Relaxed structures: Cmcm YGe3(001) on P63/mmc InSe(0001)

1 cell of YGe3(001) on 3 of InSe(0001), with [100] along [11-20]; the film is strained by +0.7% and −0.6% in the plane and +0.1% along its normal. The learned potential PET-MAD placed the film on the substrate, for up to three pairs of terminations. DFT then relaxed up to 6 Å on each side of the interface, with the rest of the substrate held and the rest of the film rigid, and the same atoms of each slab alone.

The interface (18 Ge, 18 In, 18 Se and 6 Y atoms), relaxed in r2SCAN+rVV10:
60
Lattice="4.0256 0 0 -2.0128 10.4589 0 0 0 50.4" pbc="T T F"
Se 0.006 2.33 7.574
Se 2.019 5.816 7.574
Se 0.006 9.303 7.574
In 2.019 1.17 8.843
In 0.006 4.656 8.843
In 2.019 8.142 8.843
In 2.013 1.162 11.641
In 0 4.648 11.641
In 2.013 8.135 11.641
Se 0 2.324 12.909
Se 2.013 5.811 12.909
Se 0 9.297 12.909
Se 2.013 1.162 16.038
Se 0 4.648 16.038
Se 2.013 8.135 16.038
In 0 2.324 17.305
In 2.013 5.811 17.305
In 0 9.297 17.305
In 0 2.324 20.097
In 2.013 5.811 20.097
In 0 9.297 20.097
Se 2.013 1.162 21.364
Se 0 4.648 21.364
Se 2.013 8.135 21.364
Se 0 2.324 24.493
Se 2.013 5.811 24.493
Se 0 9.297 24.493
In 0 4.647 25.748
In 2.013 8.137 25.738
In 2.013 1.164 25.783
In 0.004 4.612 28.519
In 2.025 8.077 28.516
In 2.021 1.233 28.604
Se 2.015 5.78 29.782
Se 0.013 9.27 29.792
Se 0.008 2.352 29.908
Ge 0.063 0.694 32.797
Y 0.059 8.978 32.784
Ge 2.064 4.319 32.996
Ge 2.083 6.771 33.115
Ge 0.055 4.042 34.661
Y 2.074 1.861 34.755
Ge 0.072 6.52 34.769
Ge 2.069 9.797 34.865
Ge 0.055 0.92 36.798
Ge 2.068 4.137 36.845
Y 0.052 8.83 36.823
Ge 2.072 6.583 36.861
Ge 0.053 4.086 38.603
Ge 0.061 6.553 38.709
Y 2.069 1.86 38.774
Ge 2.067 9.787 38.758
Ge 0.057 0.831 40.724
Ge 2.064 6.611 40.675
Ge 2.077 4.141 40.847
Y 0.053 8.837 40.834
Ge 0.056 6.342 42.406
Ge 0.062 3.941 42.571
Y 2.071 1.758 42.679
Ge 2.066 10.027 42.849

The strained slab of Cmcm YGe3(001) alone (18 Ge and 6 Y atoms), relaxed in r2SCAN+rVV10:
24
Lattice="4.0256 0 0 -2.0128 10.4589 0 0 0 24" pbc="T T F"
Ge 0.07 0.655 6.985
Y 0.066 8.951 7.075
Ge 2.087 6.737 7.235
Ge 2.067 4.314 7.262
Ge 0.059 4.038 8.942
Ge 0.079 6.513 8.94
Y 2.079 1.85 8.954
Ge 2.071 9.8 9.081
Ge 0.06 0.919 11.009
Ge 2.07 4.13 11.045
Y 0.058 8.811 11.025
Ge 2.08 6.572 11.104
Ge 0.059 4.067 12.806
Ge 0.067 6.533 12.913
Y 2.075 1.841 12.977
Ge 2.073 9.768 12.961
Ge 0.063 0.811 14.927
Ge 2.07 6.592 14.879
Y 0.059 8.818 15.037
Ge 2.083 4.122 15.051
Ge 0.063 6.322 16.609
Ge 0.068 3.922 16.774
Y 2.077 1.739 16.883
Ge 2.072 10.008 17.052
